Relaxed surfaces of Nb10VTiB24 (P-3m1)

Miller indices refer to the conventional cell with roughly a = 5.3 Å, c = 26.4 Å. A slab's termination, or an adsorbate's site, needn't be the most stable one. Unless it was free, the lattice is the bulk crystal's, which may come from another functional.

A (0001) slab (96 B, 40 Nb, 4 Ti and 4 V atoms), relaxed in r2SCAN with the first 90 atoms held:
144
Lattice="5.3447 0 0 0 9.259 0 0 0 39.5219" pbc="T T F"
Nb 0 0 12.39
Nb 2.672 1.544 12.403
Nb 0 3.087 12.393
Nb 2.672 4.63 12.39
Nb 0 6.173 12.403
Nb 2.672 7.716 12.393
B 0.889 1.543 14.064
B 4.456 1.543 14.064
B 1.781 3.089 14.064
B 3.564 3.089 14.064
B 0.893 4.628 14.064
B 4.452 4.628 14.064
B 1.784 6.173 14.064
B 3.561 6.173 14.064
B 0.892 7.719 14.064
B 4.453 7.719 14.064
B 1.78 9.258 14.064
B 3.565 9.258 14.064
Nb 0 0.001 15.736
Nb 2.672 1.544 15.701
Nb 0 3.087 15.73
Nb 2.672 4.63 15.736
Nb 0 6.173 15.701
Nb 2.672 7.717 15.73
B 1.794 0.005 17.409
B 3.551 0.005 17.409
B 0.901 1.552 17.409
B 4.444 1.552 17.409
B 1.779 3.074 17.408
B 3.566 3.074 17.408
B 0.878 4.635 17.409
B 4.467 4.635 17.409
B 1.772 6.182 17.409
B 3.573 6.182 17.409
B 0.893 7.704 17.408
B 4.451 7.704 17.408
V 2.672 1.545 18.994
Ti 0 3.089 18.999
Nb 2.672 4.629 18.992
V 0 6.174 18.994
Ti 2.672 7.719 18.999
Nb 0 9.258 18.992
B 1.793 0.006 20.585
B 3.552 0.006 20.585
B 0.901 1.551 20.585
B 4.444 1.551 20.585
B 1.781 3.075 20.585
B 3.564 3.075 20.585
B 0.879 4.636 20.585
B 4.465 4.636 20.585
B 1.772 6.18 20.585
B 3.573 6.18 20.585
B 0.891 7.704 20.585
B 4.453 7.704 20.585
Nb 0 3.087 22.235
Nb 2.672 7.717 22.235
Nb 0 0.001 22.261
Nb 2.672 1.544 22.287
Nb 2.672 4.63 22.261
Nb 0 6.174 22.287
B 0.891 1.556 23.938
B 4.453 1.556 23.938
B 1.772 3.08 23.938
B 3.573 3.08 23.938
B 0.879 4.625 23.938
B 4.465 4.625 23.938
B 1.781 6.186 23.938
B 3.564 6.186 23.938
B 0.901 7.71 23.938
B 4.444 7.71 23.938
B 1.793 9.254 23.938
B 3.552 9.254 23.938
Nb 0 0.003 25.53
Ti 2.672 1.542 25.523
V 0 3.087 25.529
Nb 2.672 4.632 25.53
Ti 0 6.171 25.523
V 2.672 7.716 25.529
B 0.893 1.557 27.114
B 4.451 1.557 27.114
B 1.772 3.079 27.114
B 3.573 3.079 27.114
B 0.878 4.626 27.113
B 4.467 4.626 27.113
B 1.779 6.187 27.114
B 3.566 6.187 27.114
B 0.901 7.708 27.114
B 4.444 7.708 27.114
B 1.794 9.255 27.113
B 3.551 9.255 27.113
B 1.782 0.001 7.442
B 3.563 0.001 7.442
B 0.892 1.543 7.442
B 4.453 1.543 7.442
B 1.782 3.086 7.442
B 3.563 3.086 7.442
B 0.891 4.631 7.442
B 4.454 4.631 7.442
B 1.781 6.173 7.442
B 3.564 6.173 7.442
B 0.89 7.716 7.442
B 4.454 7.716 7.442
Nb 0 0.001 9.106
Nb 2.672 1.544 9.108
Nb 0 3.087 9.106
Nb 2.672 4.63 9.106
Nb 0 6.173 9.108
Nb 2.672 7.716 9.106
B 1.782 0.001 10.728
B 3.563 0.001 10.728
B 0.891 1.544 10.728
B 4.454 1.544 10.728
B 1.782 3.086 10.728
B 3.563 3.086 10.728
B 0.89 4.63 10.728
B 4.454 4.63 10.728
B 1.781 6.173 10.728
B 3.563 6.173 10.728
B 0.891 7.716 10.728
B 4.454 7.716 10.728
Nb 0 0 28.787
Nb 2.672 1.544 28.793
Nb 0 3.087 28.809
Nb 2.672 4.63 28.787
Nb 0 6.174 28.793
Nb 2.672 7.716 28.809
B 1.781 0.001 30.471
B 3.564 0.001 30.471
B 0.891 1.543 30.471
B 4.454 1.543 30.471
B 1.782 3.087 30.471
B 3.562 3.087 30.471
B 0.891 4.631 30.471
B 4.453 4.631 30.471
B 1.782 6.173 30.471
B 3.563 6.173 30.471
B 0.89 7.717 30.471
B 4.455 7.717 30.471
Nb 0 0.001 31.97
Nb 2.672 1.544 31.969
Nb 0 3.087 31.968
Nb 2.672 4.63 31.97
Nb 0 6.173 31.969
Nb 2.672 7.717 31.968

A (0001) slab (96 B, 40 Nb, 4 Ti and 4 V atoms), relaxed in r2SCAN with the first 90 atoms held:
144
Lattice="5.3447 0 0 0 9.259 0 0 0 39.5236" pbc="T T F"
B 0.889 1.543 12.403
B 4.456 1.543 12.403
B 1.781 3.089 12.402
B 3.564 3.089 12.402
B 0.893 4.628 12.403
B 4.452 4.628 12.403
B 1.784 6.173 12.403
B 3.561 6.173 12.403
B 0.892 7.719 12.402
B 4.453 7.719 12.402
B 1.78 9.258 12.403
B 3.565 9.258 12.403
Nb 2.672 1.544 14.039
Nb 0 6.173 14.039
Nb 0 0.001 14.074
Nb 0 3.087 14.069
Nb 2.672 4.63 14.074
Nb 2.672 7.717 14.069
B 1.794 0.005 15.748
B 3.551 0.005 15.748
B 0.901 1.552 15.747
B 4.444 1.552 15.747
B 1.779 3.074 15.747
B 3.566 3.074 15.747
B 0.878 4.635 15.748
B 4.467 4.635 15.748
B 1.772 6.182 15.747
B 3.573 6.182 15.747
B 0.893 7.704 15.747
B 4.451 7.704 15.747
V 2.672 1.545 17.332
Ti 0 3.089 17.338
Nb 2.672 4.629 17.331
V 0 6.174 17.332
Ti 2.672 7.719 17.338
Nb 0 9.258 17.331
B 1.793 0.006 18.923
B 3.552 0.006 18.923
B 0.901 1.551 18.923
B 4.444 1.551 18.923
B 1.781 3.075 18.923
B 3.564 3.075 18.923
B 0.879 4.636 18.923
B 4.465 4.636 18.923
B 1.772 6.18 18.923
B 3.573 6.18 18.923
B 0.891 7.704 18.923
B 4.453 7.704 18.923
Nb 0 0.001 20.6
Nb 2.672 1.544 20.626
Nb 0 3.087 20.573
Nb 2.672 4.63 20.6
Nb 0 6.174 20.626
Nb 2.672 7.717 20.573
B 0.891 1.556 22.276
B 4.453 1.556 22.276
B 1.772 3.08 22.276
B 3.573 3.08 22.276
B 0.879 4.625 22.276
B 4.465 4.625 22.276
B 1.781 6.186 22.276
B 3.564 6.186 22.276
B 0.901 7.71 22.276
B 4.444 7.71 22.276
B 1.793 9.254 22.276
B 3.552 9.254 22.276
Nb 0 0.003 23.868
Ti 2.672 1.542 23.862
V 0 3.087 23.867
Nb 2.672 4.632 23.868
Ti 0 6.171 23.862
V 2.672 7.716 23.867
B 0.893 1.557 25.453
B 4.451 1.557 25.453
B 1.772 3.079 25.452
B 3.573 3.079 25.452
B 0.878 4.626 25.452
B 4.467 4.626 25.452
B 1.779 6.187 25.453
B 3.566 6.187 25.453
B 0.901 7.708 25.452
B 4.444 7.708 25.452
B 1.794 9.255 25.452
B 3.551 9.255 25.452
Nb 0 0.001 27.125
Nb 2.672 1.544 27.131
Nb 2.672 4.63 27.125
Nb 0 6.174 27.131
Nb 0 3.087 27.16
Nb 2.672 7.717 27.16
Nb 0 0.001 7.557
Nb 2.672 1.544 7.554
Nb 0 3.087 7.558
Nb 2.672 4.63 7.557
Nb 0 6.173 7.554
Nb 2.672 7.716 7.558
B 1.782 0.001 9.051
B 3.563 0.001 9.051
B 0.89 1.544 9.052
B 4.454 1.544 9.052
B 1.782 3.086 9.051
B 3.563 3.086 9.051
B 0.89 4.63 9.051
B 4.455 4.63 9.051
B 1.782 6.173 9.052
B 3.563 6.173 9.052
B 0.89 7.716 9.051
B 4.454 7.716 9.051
Nb 0 0 10.731
Nb 2.672 1.544 10.739
Nb 0 3.087 10.731
Nb 2.672 4.63 10.731
Nb 0 6.173 10.739
Nb 2.672 7.717 10.731
B 1.78 0.003 28.798
B 3.565 0.003 28.798
B 0.892 1.542 28.798
B 4.453 1.542 28.798
B 1.784 3.088 28.798
B 3.561 3.088 28.798
B 0.892 4.632 28.798
B 4.452 4.632 28.798
B 1.781 6.171 28.798
B 3.564 6.171 28.798
B 0.889 7.717 28.798
B 4.456 7.717 28.798
Nb 0 0.001 30.427
Nb 2.672 1.544 30.428
Nb 0 3.088 30.416
Nb 2.672 4.631 30.427
Nb 0 6.174 30.428
Nb 2.672 7.717 30.416
B 1.782 -0.001 32.086
B 3.563 -0.001 32.086
B 0.89 1.546 32.086
B 4.455 1.546 32.086
B 1.779 3.088 32.086
B 3.566 3.088 32.086
B 0.89 4.629 32.086
B 4.454 4.629 32.086
B 1.782 6.175 32.086
B 3.562 6.175 32.086
B 0.893 7.717 32.086
B 4.451 7.717 32.086
